Relaxed structures from a DFT study of H on O's site in a stack of amorphous SiO2 between Mo(110) electrodes with 1.8 more O per nm²

They can include metastable forms and reference structures, such as a clean host or a free molecule. Learned potentials proposed many of the starting structures, and made any amorphous part.

A periodic cell (HMo80O87Si42), relaxed in r2SCAN:
210
Lattice="10.3305 0 0 -0.961 10.8722 0 0.6395 -0.0669 28.3016" pbc="T T T"
Mo 0.272 2.459 0.005
Mo 5.15 6.449 0.042
Mo 7.402 8.569 0.048
Mo 8.194 0.478 0.136
Mo 2.989 1.729 0.102
Mo 8.031 3.108 0.054
Mo 5.355 3.777 0.063
Mo 2.808 4.302 0.061
Mo 7.775 5.882 0.112
Mo 2.486 7.202 0.069
Mo -0.063 7.788 0.085
Mo -0.417 10.695 0.054
Mo 2.14 9.871 0.171
Mo 4.424 0.004 2.181
Mo 9.41 1.393 2.222
Mo 6.767 2.107 2.245
Mo 1.492 3.431 2.23
Mo 9.181 4.113 2.238
Mo 6.552 4.794 2.23
Mo 3.914 5.471 2.2
Mo 8.947 6.816 2.209
Mo 6.272 7.52 2.199
Mo 3.67 8.176 2.236
Mo 1.023 8.874 2.244
Mo 8.718 9.531 2.189
Mo 6.054 10.26 2.202
Mo 1.712 0.732 2.275
Mo 4.179 2.735 2.253
Mo 1.256 6.137 2.26
Mo 5.098 6.488 4.45
Mo 7.502 8.536 4.438
Mo 4.869 9.202 4.446
Mo 8.228 0.385 4.45
Mo 5.593 1.056 4.467
Mo 2.943 1.718 4.465
Mo 0.287 2.436 4.491
Mo 8.004 3.092 4.456
Mo 5.344 3.775 4.487
Mo 2.712 4.439 4.473
Mo 0.062 5.138 4.482
Mo 7.743 5.809 4.46
Mo 2.482 7.151 4.47
Mo -0.184 7.854 4.455
Mo 2.229 9.884 4.469
Mo -0.43 10.589 4.463
Mo 4.412 0.026 6.642
Mo 1.045 8.877 6.646
Mo 1.716 0.735 6.713
Mo 9.417 1.393 6.736
Mo 6.767 2.077 6.733
Mo 4.12 2.749 6.738
Mo 1.482 3.422 6.704
Mo 9.164 4.129 6.731
Mo 6.527 4.783 6.67
Mo 1.248 6.141 6.724
Mo 8.929 6.855 6.68
Mo 6.317 7.521 6.651
Mo 3.675 8.157 6.699
Mo 8.72 9.565 6.706
Mo 6.072 10.214 6.687
Mo 3.891 5.45 6.754
Mo 5.654 1.046 8.846
Mo 3.018 1.634 8.827
Mo 0.021 5.116 8.827
Mo 7.703 5.89 8.841
Mo 5.17 6.475 8.776
Mo 4.872 9.265 8.789
Mo 2.237 9.901 8.777
Mo 8.254 0.468 8.859
Mo 7.937 3.148 8.903
Mo -0.207 7.889 8.855
Mo 7.402 8.562 8.95
Mo -0.377 10.415 8.891
Mo 0.252 2.526 8.953
Mo 2.568 4.407 8.96
Mo 2.508 7.286 8.969
Mo 5.422 3.833 9.156
H 4.644 2.269 9.985
O 1.908 2.726 10.06
O 9.365 6.316 10.292
O 9.834 0.669 10.358
O 4.104 6.951 10.518
Si 1.176 8.742 10.834
O 7.065 8.413 10.867
Si 4.322 5.354 10.97
O 2.722 4.982 11.314
Si 6.429 3.997 11.689
Si 9.787 6.518 11.888
O 0.645 7.624 11.926
O 1.685 9.899 11.874
Si 9.75 0.561 12.003
O 8.098 4.34 11.995
O 5.351 5.165 12.24
O 0.232 5.149 12.368
Si 7.596 8.544 12.376
O 8.752 1.702 12.524
O 8.424 9.944 12.484
O 0.859 0.902 12.578
Si 1.787 4.716 12.615
O 8.542 7.224 12.682
O 6.562 2.928 13.01
O 3.985 9.902 13.002
Si 8.201 3.104 13.121
O 1.978 3.181 13.058
Si 2.401 10.13 13.294
O 6.375 8.681 13.437
Si 1.713 1.707 13.659
O 3.028 0.77 13.847
O 2.375 5.627 13.797
Si 5.082 9.391 14.086
O 1.94 9.056 14.44
O 9.071 3.443 14.479
O 5.439 10.746 14.9
O 0.879 1.942 15.041
O 4.35 8.323 15.061
O 5.364 2.399 15.43
Si 2.311 5.335 15.384
Si 10.284 3.179 15.585
Si 2.82 8.322 15.603
O 0.944 4.487 15.735
O 3.662 4.519 15.768
Si 6.213 1.09 15.918
O 2.302 6.834 16.011
O 7.71 1.523 16.308
Si 4.872 3.636 16.364
O 6.219 4.487 16.772
O 2.744 9.229 16.941
O 9.708 2.771 17.074
O 5.505 0.627 17.301
O 5.186 6.818 17.329
Si 8.662 1.611 17.597
O 4.285 2.988 17.732
O 0.32 9.787 17.72
Si 6.352 5.726 17.805
O 9.389 0.196 17.858
O 7.904 6.19 18.03
Si 1.875 9.992 18.049
O 3.106 0.71 18.199
Si 4.51 1.488 18.261
Si 9.363 10.041 18.655
Si 4.425 6.659 18.79
O 8.668 8.587 18.833
O 2.86 6.214 18.886
O 7.788 1.836 18.978
O 0.147 6.609 19.076
Si 8.877 7 19.089
O 5.54 5.512 19.249
O 4.668 8.052 19.532
O 2.222 9.382 19.484
O 5.219 1.554 19.713
Si 1.551 6.29 19.881
Si 6.753 1.146 20.052
O 5.836 10.389 20.077
O 9.799 10.686 20.088
O 8.317 6.681 20.568
O 1.375 4.896 20.691
Si 5.177 9.041 20.688
O 1.925 7.381 21.023
Si 2.306 8.956 21.023
O 7.076 1.654 21.549
O 6.348 8.306 21.517
O 3.813 9.293 21.563
Si -0.209 10.518 21.674
Si 7.345 7.052 21.784
O 1.174 9.707 21.884
Si 1.261 4.353 22.205
O 6.483 5.771 22.195
O 10.264 3.415 22.336
O 8.812 9.77 22.271
O 0.984 1.022 22.487
O 2.516 3.372 22.614
Si 7.395 1.55 23.115
O 8.218 7.426 23.097
Si 10.34 2.064 23.248
O 4.891 4.178 23.257
O 1.234 5.578 23.276
O 8.956 1.238 23.362
Si 5.764 5.481 23.596
Si 8.379 8.948 23.59
O 7.23 2.996 23.785
Si 3.558 3.515 23.844
O 6.469 0.479 23.903
O 4.832 6.693 24.08
O 7.045 9.36 24.411
O 9.662 9.059 24.579
O 3.983 2.233 24.743
O 0.458 2.546 24.737
O 4.345 9.106 24.735
O 6.823 5.246 24.825
Si 1.763 5.641 24.829
O 2.945 4.544 24.925
Si 5.652 10.072 24.896
O 2.444 7.124 25.073
Si 7.24 3.734 25.2
Si 4.031 7.571 25.168
O 0.478 5.074 25.71
O 8.653 3.572 25.99
O 6.066 3.093 26.143
Si 10.372 3.454 26.063
Si 9.779 8.993 26.156
Si 4.509 2.366 26.313
O 5.714 10.453 26.479
O 4.609 7.414 26.718
O 9.293 7.574 26.837
O 0.923 9.28 26.787
O 8.831 10.085 26.953
O 2.488 5.561 27.241
Mo 6.181 0.871 28.241
Mo 5.538 9.092 28.154
Mo 0.792 5.083 28.294

A periodic cell (HMo80O87Si42), relaxed in r2SCAN:
210
Lattice="10.3305 0 0 -0.961 10.8722 0 0.6395 -0.0669 28.3016" pbc="T T T"
Mo 0.275 2.47 0.005
Mo 5.15 6.461 0.036
Mo 8.197 0.489 0.134
Mo 2.987 1.739 0.101
Mo 8.032 3.121 0.053
Mo 5.353 3.791 0.061
Mo 2.809 4.316 0.056
Mo 7.776 5.891 0.111
Mo 2.483 7.213 0.062
Mo -0.063 7.797 0.079
Mo 7.412 8.579 0.051
Mo -0.417 10.707 0.052
Mo 2.142 9.882 0.17
Mo 4.424 0.018 2.178
Mo 9.412 1.404 2.22
Mo 6.77 2.119 2.24
Mo 4.182 2.749 2.25
Mo 1.492 3.444 2.227
Mo 9.182 4.126 2.237
Mo 6.553 4.812 2.225
Mo 3.912 5.486 2.193
Mo 8.949 6.831 2.21
Mo 6.272 7.536 2.193
Mo 3.67 8.188 2.233
Mo 1.023 8.89 2.243
Mo 8.72 9.544 2.186
Mo 6.055 10.273 2.198
Mo 1.712 0.746 2.274
Mo 1.254 6.151 2.255
Mo 8.232 0.396 4.449
Mo 5.099 6.505 4.45
Mo 7.503 8.556 4.437
Mo 4.869 9.219 4.44
Mo 5.596 1.068 4.463
Mo 2.941 1.736 4.465
Mo 0.29 2.448 4.489
Mo 8.004 3.105 4.451
Mo 5.342 3.79 4.475
Mo 2.715 4.454 4.464
Mo 0.066 5.153 4.48
Mo 7.744 5.826 4.451
Mo 2.481 7.17 4.463
Mo -0.183 7.871 4.455
Mo 2.23 9.901 4.469
Mo -0.427 10.605 4.467
Mo 4.411 0.041 6.633
Mo 6.314 7.541 6.637
Mo 1.045 8.89 6.646
Mo 1.726 0.747 6.717
Mo 9.428 1.407 6.746
Mo 6.769 2.086 6.705
Mo 4.128 2.766 6.733
Mo 1.488 3.438 6.709
Mo 9.163 4.149 6.711
Mo 6.527 4.798 6.659
Mo 3.89 5.471 6.733
Mo 1.257 6.158 6.716
Mo 8.925 6.87 6.675
Mo 3.678 8.178 6.693
Mo 8.716 9.582 6.723
Mo 6.08 10.232 6.698
Mo 5.64 1.066 8.827
Mo 3.038 1.654 8.825
Mo 0.015 5.119 8.822
Mo 7.711 5.932 8.816
Mo 5.175 6.495 8.768
Mo 4.876 9.275 8.791
Mo 2.233 9.922 8.771
Mo 8.254 0.514 8.9
Mo 0.254 2.591 8.932
Mo 7.932 3.109 8.855
Mo -0.202 7.896 8.858
Mo -0.382 10.4 8.927
Mo 2.634 4.397 8.964
Mo 2.518 7.29 8.958
Mo 7.39 8.562 8.961
Mo 5.381 3.859 9.106
O 1.901 2.722 10.053
O 9.383 6.31 10.325
O 9.73 0.464 10.458
O 4.128 6.966 10.536
Si 1.188 8.77 10.817
Si 4.324 5.363 10.942
O 7.165 8.482 10.906
H 8.897 3.989 11.148
O 2.729 4.994 11.316
Si 6.262 3.811 11.586
O 8.266 4.065 11.907
Si 9.842 6.554 11.898
O 0.674 7.664 11.947
O 1.678 9.929 11.874
Si 9.737 0.422 12.089
O 5.364 5.088 12.204
O 0.252 5.163 12.377
Si 7.637 8.491 12.435
O 0.816 0.968 12.576
Si 1.81 4.721 12.619
O 8.627 1.454 12.663
O 8.549 7.137 12.713
O 8.556 9.815 12.677
O 6.584 2.99 13.042
O 3.989 9.885 13.005
O 1.999 3.188 13.073
Si 8.206 2.916 13.174
Si 2.403 10.122 13.289
O 6.374 8.641 13.449
Si 1.723 1.71 13.659
O 3.03 0.764 13.836
O 2.389 5.629 13.807
Si 5.082 9.362 14.089
O 1.939 9.05 14.437
O 9.09 3.365 14.47
O 5.432 10.718 14.912
O 0.917 1.928 15.061
O 4.342 8.295 15.06
O 5.359 2.374 15.435
Si 2.311 5.327 15.392
Si 10.306 3.149 15.6
Si 2.812 8.31 15.603
O 0.935 4.478 15.729
O 3.654 4.499 15.778
Si 6.205 1.062 15.931
O 2.291 6.825 16.02
O 7.704 1.509 16.304
Si 4.869 3.618 16.37
O 6.217 4.471 16.768
O 2.742 9.225 16.934
O 9.708 2.75 17.077
O 5.505 0.608 17.317
O 5.186 6.803 17.33
Si 8.655 1.592 17.597
O 4.288 2.971 17.739
O 0.317 9.781 17.711
Si 6.351 5.71 17.806
O 9.381 0.177 17.852
O 7.904 6.172 18.03
Si 1.871 9.981 18.047
O 3.104 0.697 18.208
Si 4.509 1.473 18.275
Si 9.36 10.027 18.651
Si 4.426 6.646 18.793
O 8.668 8.572 18.824
O 2.86 6.204 18.888
O 7.782 1.823 18.973
O 0.147 6.596 19.075
Si 8.876 6.986 19.089
O 5.539 5.494 19.248
O 4.675 8.039 19.533
O 2.216 9.359 19.477
O 5.218 1.542 19.725
Si 1.55 6.279 19.884
Si 6.754 1.134 20.059
O 5.838 10.378 20.078
O 9.797 10.676 20.081
O 8.316 6.677 20.568
O 1.374 4.885 20.691
Si 5.178 9.03 20.69
O 1.922 7.37 21.025
Si 2.302 8.945 21.021
O 7.089 1.649 21.547
O 6.348 8.299 21.522
O 3.809 9.286 21.556
Si -0.212 10.514 21.669
Si 7.35 7.049 21.791
O 1.171 9.703 21.877
Si 1.261 4.348 22.209
O 6.49 5.766 22.2
O 10.263 3.411 22.339
O 8.807 9.768 22.264
O 0.982 1.019 22.48
O 2.516 3.366 22.614
Si 7.399 1.548 23.117
O 8.227 7.428 23.099
Si 10.342 2.06 23.251
O 4.89 4.178 23.252
O 1.237 5.576 23.275
O 8.958 1.233 23.37
Si 5.764 5.477 23.599
Si 8.381 8.952 23.59
O 7.23 2.995 23.782
Si 3.558 3.514 23.844
O 6.469 0.476 23.895
O 4.832 6.692 24.078
O 7.045 9.36 24.408
O 9.665 9.076 24.575
O 3.985 2.233 24.742
O 0.466 2.542 24.737
O 4.346 9.106 24.728
O 6.82 5.241 24.829
Si 1.765 5.641 24.83
O 2.948 4.546 24.924
Si 5.652 10.072 24.893
O 2.444 7.127 25.067
Si 7.242 3.729 25.201
Si 4.031 7.572 25.165
O 0.476 5.073 25.705
O 8.656 3.565 25.984
O 6.071 3.083 26.144
Si 10.376 3.452 26.064
Si 9.781 9.009 26.153
Si 4.506 2.372 26.315
O 5.712 10.46 26.473
O 4.609 7.418 26.714
O 9.297 7.588 26.83
O 0.925 9.296 26.784
O 8.831 10.098 26.948
O 2.485 5.571 27.232
Mo 6.184 0.882 28.235
Mo 5.531 9.109 28.155
Mo 0.79 5.095 28.291

A periodic cell (HMo80O87Si42), relaxed in r2SCAN:
210
Lattice="10.3305 0 0 -0.961 10.8722 0 0.6395 -0.0669 28.3016" pbc="T T T"
Mo 0.269 2.461 0.003
Mo 5.144 6.451 0.042
Mo 7.396 8.575 0.047
Mo 8.192 0.482 0.137
Mo 2.988 1.731 0.103
Mo 8.027 3.114 0.056
Mo 5.352 3.783 0.063
Mo 2.802 4.303 0.062
Mo 7.777 5.881 0.12
Mo 2.484 7.208 0.071
Mo -0.074 7.79 0.085
Mo -0.421 10.696 0.056
Mo 2.135 9.869 0.165
Mo 4.417 0.007 2.177
Mo 9.404 1.395 2.219
Mo 6.763 2.113 2.246
Mo 4.173 2.739 2.249
Mo 1.488 3.437 2.232
Mo 9.18 4.115 2.237
Mo 6.546 4.803 2.231
Mo 3.91 5.475 2.201
Mo 8.943 6.821 2.212
Mo 6.264 7.527 2.197
Mo 3.661 8.178 2.237
Mo 1.024 8.874 2.244
Mo 8.713 9.535 2.193
Mo 6.046 10.261 2.199
Mo 1.711 0.735 2.274
Mo 1.252 6.139 2.26
Mo 7.995 3.099 4.442
Mo 7.497 8.539 4.433
Mo 8.223 0.397 4.455
Mo 5.588 1.061 4.466
Mo 2.939 1.722 4.457
Mo 0.287 2.441 4.483
Mo 5.338 3.782 4.491
Mo 2.709 4.447 4.481
Mo 0.06 5.145 4.49
Mo 7.74 5.816 4.455
Mo 5.091 6.501 4.45
Mo 2.48 7.156 4.474
Mo -0.184 7.854 4.462
Mo 4.865 9.215 4.452
Mo 2.224 9.889 4.47
Mo -0.431 10.583 4.455
Mo 4.402 0.046 6.663
Mo 1.724 0.737 6.696
Mo 9.418 1.372 6.695
Mo 6.769 2.078 6.739
Mo 4.124 2.755 6.732
Mo 1.477 3.423 6.706
Mo 9.165 4.117 6.724
Mo 6.528 4.788 6.662
Mo 8.924 6.862 6.684
Mo 6.321 7.527 6.651
Mo 3.669 8.171 6.7
Mo 1.033 8.884 6.655
Mo 8.72 9.574 6.7
Mo 6.064 10.207 6.676
Mo 3.899 5.441 6.772
Mo 1.262 6.129 6.758
Mo 3.009 1.734 8.808
Mo -0.002 5.119 8.81
Mo 7.725 5.858 8.841
Mo 5.186 6.487 8.755
Mo -0.207 7.877 8.85
Mo 4.893 9.283 8.809
Mo 2.246 9.898 8.781
Mo 8.268 0.429 8.851
Mo 5.68 1.017 8.855
Mo 0.252 2.405 8.905
Mo 7.922 3.155 8.869
Mo -0.359 10.492 8.911
Mo 2.53 7.367 8.973
Mo 7.41 8.584 8.965
Mo 2.607 4.279 9.06
Mo 5.396 3.822 9.163
H 4.599 2.234 9.969
O 0.892 3.855 10.129
O 9.372 6.331 10.313
O 9.791 0.676 10.402
O 4.112 6.965 10.491
Si 1.118 8.82 10.822
O 7.07 8.357 10.871
Si 4.406 5.386 10.974
O 2.824 4.961 11.321
Si 6.476 3.995 11.676
O 1.724 9.94 11.848
O 8.167 4.247 11.933
Si 9.803 6.551 11.903
O 0.616 7.702 11.924
Si 9.723 0.524 12.04
O 5.473 5.239 12.215
O 0.269 5.232 12.437
Si 7.587 8.504 12.386
O 8.421 9.895 12.492
O 0.839 0.857 12.603
O 8.71 1.625 12.613
Si 1.805 4.706 12.576
O 8.534 7.195 12.709
O 6.568 2.974 13.037
O 1.942 3.147 12.962
O 4.003 9.92 13.002
Si 8.213 3.076 13.131
Si 2.419 10.15 13.28
O 6.364 8.658 13.438
Si 1.709 1.702 13.642
O 3.041 0.79 13.829
O 2.451 5.556 13.779
Si 5.088 9.391 14.089
O 1.945 9.073 14.417
O 9.087 3.448 14.475
O 5.457 10.74 14.909
O 0.906 1.96 15.033
O 4.346 8.325 15.057
O 5.365 2.39 15.442
Si 2.332 5.324 15.37
Si 10.299 3.187 15.581
Si 2.812 8.326 15.583
O 0.957 4.493 15.725
O 3.674 4.519 15.804
Si 6.222 1.085 15.925
O 2.295 6.834 15.968
O 7.715 1.534 16.309
Si 4.883 3.629 16.383
O 6.233 4.478 16.786
O 2.733 9.223 16.927
O 9.724 2.77 17.069
O 5.519 0.614 17.308
O 5.197 6.815 17.325
Si 8.671 1.617 17.595
O 0.317 9.792 17.716
O 4.302 2.977 17.751
Si 6.361 5.725 17.811
O 9.388 0.196 17.855
O 7.913 6.19 18.036
Si 1.874 9.986 18.043
O 3.116 0.7 18.201
Si 4.523 1.473 18.269
Si 9.362 10.043 18.655
Si 4.433 6.666 18.785
O 8.671 8.589 18.839
O 2.867 6.223 18.882
O 7.798 1.841 18.977
O 0.155 6.616 19.081
Si 8.884 7.002 19.095
O 5.546 5.521 19.254
O 4.679 8.062 19.521
O 2.221 9.366 19.474
O 5.23 1.535 19.722
Si 1.56 6.293 19.882
Si 6.769 1.144 20.055
O 5.864 10.386 20.084
O 9.801 10.693 20.086
O 8.325 6.682 20.574
O 1.382 4.897 20.688
Si 5.187 9.042 20.684
O 1.939 7.378 21.028
Si 2.313 8.956 21.017
O 7.093 1.661 21.547
O 6.345 8.295 21.522
O 3.819 9.302 21.551
Si -0.205 10.518 21.671
Si 7.351 7.048 21.79
O 1.179 9.708 21.875
Si 1.263 4.351 22.202
O 6.497 5.762 22.204
O 10.267 3.412 22.332
O 8.815 9.768 22.266
O 0.987 1.019 22.489
O 2.518 3.371 22.612
Si 7.4 1.55 23.115
O 8.223 7.428 23.102
Si 10.343 2.063 23.248
O 4.892 4.176 23.257
O 1.234 5.574 23.275
O 8.959 1.236 23.369
Si 5.766 5.476 23.6
Si 8.382 8.952 23.589
O 7.23 2.994 23.788
Si 3.558 3.514 23.843
O 6.468 0.477 23.893
O 4.833 6.69 24.08
O 7.046 9.363 24.407
O 9.664 9.071 24.579
O 3.981 2.23 24.741
O 0.462 2.549 24.735
O 4.345 9.103 24.729
O 6.816 5.239 24.838
Si 1.762 5.639 24.827
O 2.945 4.543 24.925
Si 5.651 10.072 24.887
O 2.444 7.122 25.07
Si 7.239 3.727 25.207
Si 4.031 7.569 25.165
O 0.477 5.073 25.71
O 8.654 3.567 25.992
O 6.068 3.076 26.149
Si 10.374 3.452 26.064
Si 9.778 9 26.156
Si 4.504 2.359 26.312
O 5.708 10.456 26.47
O 4.606 7.414 26.716
O 9.29 7.581 26.834
O 0.922 9.284 26.789
O 8.829 10.091 26.952
O 2.486 5.564 27.244
Mo 5.54 9.096 28.145
Mo 6.185 0.869 28.23
Mo 0.79 5.087 28.296

A periodic cell (HMo80O87Si42), relaxed in r2SCAN:
210
Lattice="10.3305 0 0 -0.961 10.8722 0 0.6395 -0.0669 28.3016" pbc="T T T"
Mo 8.04 3.096 0.046
Mo 5.161 6.434 0.037
Mo 7.415 8.553 0.047
Mo -0.408 10.681 0.046
Mo 8.205 0.465 0.128
Mo 3.001 1.713 0.093
Mo 5.366 3.765 0.056
Mo 2.818 4.289 0.054
Mo 7.788 5.87 0.102
Mo 2.494 7.186 0.062
Mo -0.044 7.778 0.079
Mo 2.153 9.858 0.162
Mo 9.42 1.378 2.212
Mo 6.777 2.093 2.236
Mo 4.189 2.721 2.246
Mo 1.503 3.414 2.221
Mo 9.192 4.098 2.231
Mo 6.563 4.78 2.224
Mo 3.926 5.457 2.193
Mo 8.96 6.8 2.202
Mo 6.283 7.504 2.191
Mo 3.682 8.159 2.232
Mo 1.035 8.859 2.239
Mo 8.73 9.513 2.181
Mo 6.065 10.245 2.192
Mo 3.474 10.861 2.173
Mo 1.722 0.718 2.264
Mo 1.268 6.12 2.256
Mo 8.241 0.367 4.435
Mo 8.017 3.075 4.449
Mo -0.168 7.834 4.449
Mo 7.514 8.518 4.429
Mo 4.884 9.184 4.436
Mo 5.605 1.04 4.454
Mo 2.955 1.705 4.458
Mo 0.302 2.42 4.482
Mo 5.354 3.76 4.479
Mo 2.726 4.423 4.468
Mo 0.078 5.122 4.475
Mo 7.756 5.795 4.454
Mo 5.109 6.469 4.451
Mo 2.495 7.135 4.464
Mo 2.24 9.87 4.461
Mo -0.417 10.573 4.454
Mo 4.421 0.001 6.616
Mo 6.331 7.508 6.649
Mo 1.052 8.856 6.637
Mo 1.737 0.722 6.707
Mo 9.437 1.374 6.722
Mo 6.782 2.059 6.703
Mo 4.143 2.734 6.736
Mo 1.502 3.407 6.704
Mo 9.18 4.113 6.724
Mo 6.538 4.758 6.672
Mo 1.267 6.121 6.724
Mo 8.942 6.834 6.673
Mo 3.686 8.14 6.694
Mo 8.733 9.55 6.689
Mo 6.084 10.193 6.675
Mo 3.906 5.436 6.751
Mo 8.295 0.432 8.83
Mo 5.644 1.025 8.797
Mo 3.048 1.625 8.812
Mo 0.024 5.085 8.82
Mo 7.724 5.882 8.831
Mo 5.183 6.466 8.777
Mo -0.203 7.875 8.841
Mo 4.888 9.258 8.791
Mo 2.25 9.885 8.761
Mo 7.957 3.118 8.877
Mo 7.417 8.552 8.943
Mo -0.37 10.393 8.889
Mo 0.259 2.518 8.951
Mo 2.632 4.346 8.992
Mo 2.52 7.275 8.959
Mo 5.397 3.887 9.211
H 6.384 2.414 9.939
O 1.919 2.692 10.064
O 9.855 0.692 10.34
O 9.368 6.312 10.285
O 4.088 6.975 10.504
Si 1.166 8.787 10.819
O 7.014 8.449 10.853
Si 4.275 5.388 10.993
O 2.666 5.023 11.311
Si 6.364 4.124 11.762
Si 9.771 6.556 11.878
O 0.655 7.634 11.888
O 1.647 9.929 11.888
Si 9.714 0.632 11.983
O 8.025 4.485 12.059
O 5.258 5.251 12.313
O 8.753 1.843 12.425
O 0.191 5.185 12.395
Si 7.554 8.601 12.357
O 8.313 10.039 12.472
O 0.811 0.916 12.612
Si 1.746 4.746 12.623
O 8.543 7.313 12.655
O 6.537 2.993 13.019
O 3.953 9.931 13.008
O 1.935 3.206 13.051
Si 8.177 3.193 13.116
Si 2.369 10.159 13.303
O 6.338 8.693 13.429
Si 1.68 1.735 13.669
O 2.353 5.646 13.802
O 2.998 0.801 13.853
Si 5.055 9.412 14.083
O 9.048 3.478 14.484
O 1.914 9.085 14.451
O 5.422 10.765 14.899
O 0.857 1.978 15.054
O 4.327 8.343 15.06
O 5.346 2.413 15.429
Si 2.292 5.358 15.39
Si 10.259 3.213 15.594
Si 2.8 8.345 15.608
O 0.92 4.519 15.745
O 3.639 4.534 15.772
Si 6.198 1.107 15.919
O 2.284 6.857 16.015
O 7.696 1.538 16.306
Si 4.856 3.655 16.361
O 6.205 4.509 16.752
O 2.738 9.251 16.946
O 9.681 2.802 17.081
O 5.494 0.646 17.304
O 5.174 6.838 17.326
Si 8.646 1.628 17.597
O 4.282 3.012 17.736
O 0.315 9.8 17.726
Si 6.34 5.742 17.793
O 9.386 0.218 17.853
O 7.893 6.206 18.016
Si 1.869 10.017 18.052
O 3.091 0.737 18.191
Si 4.499 1.509 18.263
Si 9.352 10.056 18.652
Si 4.413 6.665 18.786
O 8.655 8.602 18.822
O 2.848 6.221 18.878
O 7.771 1.844 18.977
O 0.135 6.622 19.064
Si 8.866 7.015 19.076
O 5.53 5.516 19.235
O 4.655 8.049 19.545
O 2.231 9.42 19.488
O 5.205 1.567 19.717
Si 1.538 6.302 19.872
Si 6.738 1.151 20.052
O 5.816 10.393 20.068
O 9.787 10.695 20.088
O 8.306 6.694 20.553
O 1.362 4.912 20.687
Si 5.167 9.046 20.69
O 1.911 7.399 21.008
Si 2.301 8.971 21.022
O 7.072 1.65 21.548
O 6.343 8.319 21.518
O 3.806 9.298 21.572
Si -0.214 10.528 21.672
Si 7.338 7.06 21.775
O 1.169 9.72 21.885
Si 1.255 4.365 22.201
O 6.477 5.778 22.184
O 10.258 3.428 22.335
O 8.81 9.778 22.274
O 0.98 1.035 22.479
O 2.511 3.383 22.604
Si 7.392 1.552 23.114
O 8.218 7.427 23.085
Si 10.337 2.075 23.244
O 4.888 4.183 23.244
O 1.233 5.588 23.275
O 8.954 1.246 23.363
Si 5.761 5.484 23.586
Si 8.381 8.945 23.587
O 7.223 3 23.776
Si 3.556 3.52 23.833
O 6.472 0.479 23.906
O 4.829 6.697 24.071
O 7.048 9.357 24.408
O 9.664 9.043 24.575
O 3.983 2.237 24.731
O 0.464 2.553 24.73
O 4.348 9.108 24.74
O 6.82 5.249 24.816
Si 1.765 5.645 24.826
O 2.946 4.548 24.916
Si 5.659 10.071 24.895
O 2.447 7.127 25.075
Si 7.239 3.738 25.193
Si 4.035 7.571 25.166
O 0.481 5.078 25.71
O 8.655 3.575 25.978
O 6.069 3.091 26.135
Si 10.373 3.456 26.058
Si 9.784 8.976 26.152
Si 4.511 2.363 26.302
O 5.731 10.448 26.479
O 4.618 7.404 26.714
O 9.301 7.556 26.836
O 0.929 9.265 26.779
O 8.836 10.068 26.947
O 2.501 5.55 27.232
Mo 6.19 0.86 28.232
Mo 5.541 9.083 28.15
Mo 0.92 2.382 28.296
Mo 0.805 5.067 28.283
